Relaxed crystal structures

CaTaWC (P4/nmm), relaxed in r2SCAN:
{"group": "P4/nmm", "origin": 2, "cell": {"a": 3.203, "c": 13.26}, "sites": [["Ca", "2c", 0.25, 0.25, 0.2217], ["Ta", "2c", 0.25, 0.25, 0.5783], ["W", "2c", 0.25, 0.25, 0.9555], ["C", "2c", 0.25, 0.25, 0.4177]]}

CaTaWC (P63mc), relaxed in r2SCAN:
{"group": "P6_3mc", "cell": {"a": 3.152, "c": 15.879}, "sites": [["C", "2a", 0, 0, 0], ["Ta", "2b", "1/3", "2/3", 0.0753], ["Ca", "2b", "2/3", "1/3", 0.2562], ["W", "2b", "1/3", "2/3", 0.4297]]}

CaTaWC (Cmcm), relaxed in r2SCAN:
{"group": "Cmcm", "cell": {"a": 4.453, "b": 66.543, "c": 4.453}, "sites": [["W", "4c", 0, 0.0125, 0.25], ["W", "4c", 0.5, 0.0125, 0.75], ["W", "4c", 0.5, 0.0348, 0.25], ["W", "4c", 0, 0.0348, 0.75], ["Ta", "4c", 0, 0.0645, 0.25], ["Ta", "4c", 0.5, 0.0645, 0.75], ["C", "4c", 0.5, 0.0667, 0.25], ["C", "4c", 0, 0.0667, 0.75], ["Ta", "4c", 0.5, 0.0973, 0.25], ["Ta", "4c", 0, 0.0973, 0.75], ["C", "4c", 0, 0.0996, 0.25], ["C", "4c", 0.5, 0.0992, 0.75], ["Ca", "4c", 0, 0.1376, 0.25], ["Ca", "4c", 0.5, 0.1692, 0.75], ["Ca", "4c", 0, 0.2014, 0.25], ["Ca", "4c", 0.5, 0.2339, 0.75]]}

CaTaWC (Cmcm), relaxed in r2SCAN:
{"group": "Cmcm", "cell": {"a": 4.483, "b": 61.98, "c": 4.483}, "sites": [["W", "4c", 0, 0.0134, 0.25], ["W", "4c", 0.5, 0.0134, 0.75], ["W", "4c", 0.5, 0.037, 0.25], ["W", "4c", 0, 0.0369, 0.75], ["Ta", "4c", 0, 0.0694, 0.25], ["Ta", "4c", 0.5, 0.0694, 0.75], ["C", "4c", 0.5, 0.071, 0.25], ["C", "4c", 0, 0.071, 0.75], ["Ta", "4c", 0.5, 0.1043, 0.25], ["Ta", "4c", 0, 0.1044, 0.75], ["C", "4c", 0, 0.1061, 0.25], ["C", "4c", 0.5, 0.1061, 0.75], ["Ca", "4c", 0, 0.1471, 0.25], ["Ca", "4c", 0.5, 0.1471, 0.75], ["Ca", "4c", 0.5, 0.1983, 0.25], ["Ca", "4c", 0, 0.2332, 0.75]]}

CaTaWC (Amm2), relaxed in r2SCAN:
{"group": "Amm2", "cell": {"a": 4.458, "b": 4.451, "c": 62.739}, "sites": [["Ta", "2a", 0, 0, 0.0001], ["Ta", "2b", 0.5, 0.5, 0], ["C", "2b", 0.5, 0, 0.9981], ["C", "2a", 0, 0.5, 0.9988], ["Ta", "2b", 0.5, 0, 0.035], ["Ta", "2a", 0, 0.5, 0.0339], ["C", "2a", 0, 0, 0.0336], ["C", "2b", 0.5, 0.5, 0.0337], ["Ta", "2a", 0, 0, 0.0693], ["Ta", "2b", 0.5, 0.5, 0.0694], ["C", "2b", 0.5, 0, 0.0695], ["Ta", "2b", 0.5, 0, 0.1041], ["Ta", "2a", 0, 0.5, 0.1063], ["C", "2a", 0, 0, 0.1032], ["C", "2b", 0.5, 0.5, 0.1034], ["W", "2a", 0, 0, 0.1367], ["W", "2b", 0.5, 0.5, 0.137], ["W", "2b", 0.5, 0, 0.1606], ["W", "2a", 0, 0.5, 0.1604], ["W", "2a", 0, 0, 0.1844], ["W", "2b", 0.5, 0.5, 0.1879], ["W", "2b", 0.5, 0, 0.2121], ["W", "2a", 0, 0.5, 0.2122], ["C", "2a", 0, 0, 0.2183], ["Ca", "2a", 0, 0, 0.2563], ["Ca", "2b", 0.5, 0.5, 0.2469], ["Ca", "2b", 0.5, 0, 0.3044], ["Ca", "2a", 0, 0.5, 0.3393], ["Ca", "2b", 0.5, 0, 0.3722], ["Ca", "2a", 0, 0.5, 0.4071], ["Ca", "2a", 0, 0, 0.4581], ["Ca", "2b", 0.5, 0.5, 0.4573]]}

CaTaWC (Amm2), no spin, relaxed in r2SCAN:
{"group": "Amm2", "cell": {"a": 4.481, "b": 4.48, "c": 61.911}, "sites": [["Ta", "2a", 0, 0, 0.0001], ["Ta", "2b", 0.5, 0.5, 0], ["C", "2b", 0.5, 0, 0.9981], ["C", "2a", 0, 0.5, 0.9981], ["Ta", "2b", 0.5, 0, 0.0344], ["Ta", "2a", 0, 0.5, 0.0344], ["C", "2a", 0, 0, 0.0346], ["C", "2b", 0.5, 0.5, 0.0346], ["Ta", "2a", 0, 0, 0.0711], ["Ta", "2b", 0.5, 0.5, 0.0712], ["C", "2b", 0.5, 0, 0.0711], ["C", "2a", 0, 0.5, 0.0711], ["Ta", "2b", 0.5, 0, 0.1077], ["Ta", "2a", 0, 0.5, 0.1076], ["C", "2a", 0, 0, 0.1055], ["C", "2b", 0.5, 0.5, 0.1056], ["W", "2a", 0, 0, 0.1395], ["W", "2b", 0.5, 0.5, 0.1395], ["W", "2b", 0.5, 0, 0.1632], ["W", "2a", 0, 0.5, 0.1632], ["W", "2a", 0, 0, 0.1901], ["W", "2b", 0.5, 0.5, 0.1901], ["W", "2b", 0.5, 0, 0.2133], ["W", "2a", 0, 0.5, 0.2131], ["Ca", "2a", 0, 0, 0.2489], ["Ca", "2b", 0.5, 0.5, 0.2489], ["Ca", "2b", 0.5, 0, 0.3013], ["Ca", "2a", 0, 0.5, 0.3369], ["Ca", "2b", 0.5, 0, 0.3707], ["Ca", "2a", 0, 0.5, 0.406], ["Ca", "2a", 0, 0, 0.4572], ["Ca", "2b", 0.5, 0.5, 0.4572]]}

CaTaWC (Cmcm), relaxed in r2SCAN:
{"group": "Cmcm", "cell": {"a": 4.474, "b": 159.615, "c": 4.474}, "sites": [["W", "4c", 0, 0.0049, 0.25], ["W", "4c", 0.5, 0.0049, 0.75], ["W", "4c", 0.5, 0.015, 0.25], ["W", "4c", 0, 0.015, 0.75], ["W", "4c", 0, 0.0248, 0.25], ["W", "4c", 0.5, 0.0248, 0.75], ["W", "4c", 0.5, 0.0349, 0.25], ["W", "4c", 0, 0.0349, 0.75], ["W", "4c", 0, 0.0443, 0.25], ["W", "4c", 0.5, 0.0443, 0.75], ["Ta", "4c", 0.5, 0.0568, 0.25], ["Ta", "4c", 0, 0.0568, 0.75], ["C", "4c", 0, 0.0574, 0.25], ["C", "4c", 0.5, 0.0574, 0.75], ["Ta", "4c", 0, 0.0707, 0.25], ["Ta", "4c", 0.5, 0.0707, 0.75], ["C", "4c", 0.5, 0.0709, 0.25], ["C", "4c", 0, 0.0709, 0.75], ["Ta", "4c", 0.5, 0.0851, 0.25], ["Ta", "4c", 0, 0.0851, 0.75], ["C", "4c", 0, 0.0847, 0.25], ["C", "4c", 0.5, 0.0847, 0.75], ["Ta", "4c", 0, 0.0987, 0.25], ["Ta", "4c", 0.5, 0.0987, 0.75], ["C", "4c", 0.5, 0.099, 0.25], ["C", "4c", 0, 0.099, 0.75], ["Ta", "4c", 0.5, 0.1121, 0.25], ["Ta", "4c", 0, 0.1122, 0.75], ["C", "4c", 0, 0.1132, 0.25], ["C", "4c", 0.5, 0.1132, 0.75], ["Ca", "4c", 0, 0.1289, 0.25], ["Ca", "4c", 0.5, 0.1289, 0.75], ["Ca", "4c", 0.5, 0.1486, 0.25], ["Ca", "4c", 0, 0.1623, 0.75], ["Ca", "4c", 0.5, 0.1756, 0.25], ["Ca", "4c", 0, 0.1891, 0.75], ["Ca", "4c", 0.5, 0.2027, 0.25], ["Ca", "4c", 0, 0.2162, 0.75], ["Ca", "4c", 0.5, 0.2297, 0.25], ["Ca", "4c", 0, 0.2432, 0.75]]}

CaTaWC (Cmcm), relaxed in r2SCAN:
{"group": "Cmcm", "cell": {"a": 4.479, "b": 157.254, "c": 4.479}, "sites": [["W", "4c", 0, 0.005, 0.25], ["W", "4c", 0.5, 0.005, 0.75], ["W", "4c", 0.5, 0.0152, 0.25], ["W", "4c", 0, 0.0152, 0.75], ["W", "4c", 0, 0.0251, 0.25], ["W", "4c", 0.5, 0.0251, 0.75], ["W", "4c", 0.5, 0.0354, 0.25], ["W", "4c", 0, 0.0354, 0.75], ["W", "4c", 0, 0.0449, 0.25], ["W", "4c", 0.5, 0.0449, 0.75], ["Ta", "4c", 0.5, 0.0576, 0.25], ["Ta", "4c", 0, 0.0575, 0.75], ["C", "4c", 0, 0.0582, 0.25], ["C", "4c", 0.5, 0.0583, 0.75], ["Ta", "4c", 0, 0.0721, 0.25], ["Ta", "4c", 0.5, 0.0716, 0.75], ["C", "4c", 0.5, 0.0718, 0.25], ["C", "4c", 0, 0.0718, 0.75], ["Ta", "4c", 0.5, 0.0859, 0.25], ["Ta", "4c", 0, 0.0861, 0.75], ["C", "4c", 0, 0.0857, 0.25], ["Ta", "4c", 0, 0.0996, 0.25], ["Ta", "4c", 0.5, 0.0999, 0.75], ["C", "4c", 0.5, 0.0999, 0.25], ["C", "4c", 0, 0.1001, 0.75], ["Ta", "4c", 0.5, 0.1161, 0.25], ["Ta", "4c", 0, 0.1132, 0.75], ["C", "4c", 0, 0.1142, 0.25], ["C", "4c", 0.5, 0.1139, 0.75], ["C", "4c", 0.5, 0.1286, 0.25], ["Ca", "4c", 0, 0.1309, 0.25], ["Ca", "4c", 0.5, 0.1308, 0.75], ["Ca", "4c", 0.5, 0.1483, 0.25], ["Ca", "4c", 0, 0.1611, 0.75], ["Ca", "4c", 0.5, 0.1747, 0.25], ["Ca", "4c", 0, 0.1884, 0.75], ["Ca", "4c", 0.5, 0.2021, 0.25], ["Ca", "4c", 0, 0.2158, 0.75], ["Ca", "4c", 0.5, 0.2295, 0.25], ["Ca", "4c", 0, 0.2432, 0.75]]}

CaTaWC (Amm2), relaxed in r2SCAN:
{"group": "Amm2", "cell": {"a": 4.478, "b": 4.48, "c": 62.1}, "sites": [["Ta", "2a", 0, 0, 0.0001], ["Ta", "2b", 0.5, 0.5, 0], ["C", "2b", 0.5, 0, 0.9981], ["C", "2a", 0, 0.5, 0.9981], ["Ta", "2b", 0.5, 0, 0.0351], ["Ta", "2a", 0, 0.5, 0.0352], ["C", "2a", 0, 0, 0.0344], ["C", "2b", 0.5, 0.5, 0.0344], ["Ta", "2a", 0, 0, 0.0702], ["Ta", "2b", 0.5, 0.5, 0.0702], ["C", "2b", 0.5, 0, 0.0697], ["C", "2a", 0, 0.5, 0.0697], ["W", "2b", 0.5, 0, 0.1031], ["W", "2a", 0, 0.5, 0.1031], ["W", "2a", 0, 0, 0.1268], ["W", "2b", 0.5, 0.5, 0.1268], ["W", "2b", 0.5, 0, 0.1534], ["W", "2a", 0, 0.5, 0.1534], ["W", "2a", 0, 0, 0.1769], ["W", "2b", 0.5, 0.5, 0.1769], ["Ta", "2b", 0.5, 0, 0.2074], ["Ta", "2a", 0, 0.5, 0.2073], ["C", "2a", 0, 0, 0.212], ["C", "2b", 0.5, 0.5, 0.212], ["Ca", "2a", 0, 0, 0.2505], ["Ca", "2b", 0.5, 0.5, 0.2506], ["Ca", "2b", 0.5, 0, 0.3022], ["Ca", "2a", 0, 0.5, 0.3377], ["Ca", "2b", 0.5, 0, 0.3707], ["Ca", "2a", 0, 0.5, 0.4056], ["Ca", "2a", 0, 0, 0.457], ["Ca", "2b", 0.5, 0.5, 0.4569]]}

CaTaWC (Amm2), relaxed in r2SCAN:
{"group": "Amm2", "cell": {"a": 4.468, "b": 4.468, "c": 160.301}, "sites": [["Ta", "2a", 0, 0, 0.0001], ["Ta", "2b", 0.5, 0.5, 0], ["C", "2b", 0.5, 0, 0.9992], ["C", "2a", 0, 0.5, 0.9993], ["Ta", "2b", 0.5, 0, 0.0135], ["Ta", "2a", 0, 0.5, 0.0135], ["C", "2a", 0, 0, 0.0133], ["C", "2b", 0.5, 0.5, 0.0133], ["Ta", "2a", 0, 0, 0.0273], ["Ta", "2b", 0.5, 0.5, 0.0274], ["C", "2b", 0.5, 0, 0.0274], ["C", "2a", 0, 0.5, 0.0274], ["Ta", "2b", 0.5, 0, 0.0411], ["Ta", "2a", 0, 0.5, 0.0411], ["C", "2a", 0, 0, 0.0413], ["C", "2b", 0.5, 0.5, 0.0413], ["Ta", "2a", 0, 0, 0.0553], ["Ta", "2b", 0.5, 0.5, 0.0553], ["C", "2b", 0.5, 0, 0.0553], ["C", "2a", 0, 0.5, 0.0553], ["Ta", "2b", 0.5, 0, 0.0693], ["Ta", "2a", 0, 0.5, 0.0693], ["C", "2a", 0, 0, 0.0687], ["C", "2b", 0.5, 0.5, 0.0686], ["W", "2a", 0, 0, 0.0817], ["W", "2b", 0.5, 0.5, 0.0817], ["W", "2b", 0.5, 0, 0.091], ["W", "2a", 0, 0.5, 0.091], ["W", "2a", 0, 0, 0.1012], ["W", "2b", 0.5, 0.5, 0.1012], ["W", "2b", 0.5, 0, 0.1109], ["W", "2a", 0, 0.5, 0.1109], ["W", "2a", 0, 0, 0.1209], ["W", "2b", 0.5, 0.5, 0.1209], ["W", "2b", 0.5, 0, 0.1308], ["W", "2a", 0, 0.5, 0.1308], ["W", "2a", 0, 0, 0.1408], ["W", "2b", 0.5, 0.5, 0.1408], ["W", "2b", 0.5, 0, 0.1506], ["W", "2a", 0, 0.5, 0.1506], ["W", "2a", 0, 0, 0.1606], ["W", "2b", 0.5, 0.5, 0.1606], ["W", "2b", 0.5, 0, 0.17], ["W", "2a", 0, 0.5, 0.17], ["Ta", "2a", 0, 0, 0.1823], ["Ta", "2b", 0.5, 0.5, 0.1823], ["C", "2b", 0.5, 0, 0.1831], ["C", "2a", 0, 0.5, 0.1831], ["Ta", "2b", 0.5, 0, 0.1964], ["Ta", "2a", 0, 0.5, 0.1964], ["C", "2a", 0, 0, 0.1964], ["C", "2b", 0.5, 0.5, 0.1964], ["Ta", "2a", 0, 0, 0.2106], ["Ta", "2b", 0.5, 0.5, 0.2106], ["C", "2b", 0.5, 0, 0.2105], ["C", "2a", 0, 0.5, 0.2105], ["Ta", "2b", 0.5, 0, 0.2238], ["Ta", "2a", 0, 0.5, 0.2239], ["C", "2a", 0, 0, 0.2247], ["C", "2b", 0.5, 0.5, 0.2247], ["Ca", "2a", 0, 0, 0.2404], ["Ca", "2b", 0.5, 0.5, 0.2405], ["Ca", "2b", 0.5, 0, 0.2603], ["Ca", "2a", 0, 0.5, 0.2741], ["Ca", "2b", 0.5, 0, 0.2873], ["Ca", "2a", 0, 0.5, 0.3009], ["Ca", "2b", 0.5, 0, 0.3145], ["Ca", "2a", 0, 0.5, 0.328], ["Ca", "2b", 0.5, 0, 0.3416], ["Ca", "2a", 0, 0.5, 0.3552], ["Ca", "2b", 0.5, 0, 0.3687], ["Ca", "2a", 0, 0.5, 0.3823], ["Ca", "2b", 0.5, 0, 0.3958], ["Ca", "2a", 0, 0.5, 0.4094], ["Ca", "2b", 0.5, 0, 0.423], ["Ca", "2a", 0, 0.5, 0.4365], ["Ca", "2b", 0.5, 0, 0.4498], ["Ca", "2a", 0, 0.5, 0.4635], ["Ca", "2a", 0, 0, 0.4834], ["Ca", "2b", 0.5, 0.5, 0.4834]]}

CaTaWC (C2/m), relaxed in r2SCAN:
{"group": "C2/m", "cell": {"a": 13.398, "b": 4.443, "c": 33.167, "beta": 93.92}, "sites": [["Ca", "4i", -0.0075, 0, 0.1442], ["Ca", "4i", 0.1522, 0, 0.971], ["Ca", "4i", 0.2641, 0, 0.1175], ["Ca", "4i", 0.3226, 0, 0.7805], ["Ca", "4i", 0.3889, 0, 0.2247], ["Ca", "4i", 0.4308, 0, 0.9422], ["Ta", "4i", 0.0614, 0, 0.3705], ["Ta", "4i", 0.1157, 0, 0.696], ["Ta", "4i", 0.2154, 0, 0.3036], ["Ta", "4i", 0.2722, 0, 0.6303], ["Ta", "4i", 0.3946, 0, 0.3697], ["Ta", "4i", 0.4493, 0, 0.6952], ["W", "4i", 0.0791, 0, 0.4749], ["W", "4i", 0.0954, 0, 0.57], ["W", "4i", 0.2383, 0, 0.4299], ["W", "4i", 0.2541, 0, 0.5251], ["W", "4i", 0.4123, 0, 0.4748], ["W", "4i", 0.4284, 0, 0.5698], ["C", "4i", 0.0497, 0, 0.3006], ["C", "4i", 0.1061, 0, 0.6341], ["C", "4i", 0.2272, 0, 0.3657], ["C", "4i", 0.2851, 0, 0.7009], ["C", "4i", 0.3837, 0, 0.3003], ["C", "4i", 0.4394, 0, 0.6336]]}
